Orthorhombic Cs2TaPAs from first principles

Cs2TaPAs was derived from Cs2ZrPAs (Immm; itself a randomly generated crystal) by replacing Zr by Ta.

VASP relaxed the cell in PBE, with PBE PAW potentials (P, As, Cs_sv, Ta_pv), a 450 eV cutoff, Gaussian smearing of 0.1 eV. That geometry also served for r2SCAN (VASP). A copy was also relaxed with the machine-learned potential SevenNet-l3i5 and PBEsol (GPAW).

Computing times, on virtual CPUs of a shared server
Method | k-points | One run
PBE (VASP) | 8×8×8 | not given
PBEsol (GPAW) | 8×8×8 | 1.6 min on 6 CPUs
r2SCAN (VASP) | 8×8×8 | not given
SevenNet-l3i5 | n/a | under 1 s on 1 CPU
One run is the wall time to compute the 5-atom cell from scratch, at fixed geometry with those k-points, plus any analysis of its bands, orbitals and charges, which differs between methods.

A machine-learned potential finds that this structure, once disturbed, distorts and gains at least 38 meV per atom. The density of states is a broadened average over interpolated bands, and can be 20% or more from the value at the Fermi level itself. The formation energy's elemental references include orthorhombic P.

The crystal is orthorhombic (Immm). Its primitive cell in JSON:
{"lattice_angstrom": [[-4.9273, 0.0, 0.0], [0.0, 5.0894, 0.0], [2.4637, -2.5447, -7.6214]], "species": ["P", "As", "Ta", "Cs", "Cs"], "fractional": [[0.0, 0.0, 0.0], [0.5, 0.5, 0.0], [0.5, 0.0, 0.0], [0.8346, 0.3346, 0.6691], [0.1654, 0.6654, 0.3309]]}

Property | PBE | SevenNet-l3i5 | r2SCAN | PBEsol
Formation energy (eV/atom) | −0.007 | −0.090 | n/a | 0.004
Volume per atom (Å³) | 38.22 | 41.25 | n/a | 33.97
Bulk modulus (GPa) | n/a | 15 | n/a | n/a
Density of states at E_F (states/eV per atom) | 1.14 | n/a | 0.66 | 1.33

It has no band gap in PBE, and the states at the Fermi level are mainly Ta d.

At 0 K, SevenNet-l3i5 finds it unstable, with imaginary vibration at the zone centre (down to 40i cm⁻¹).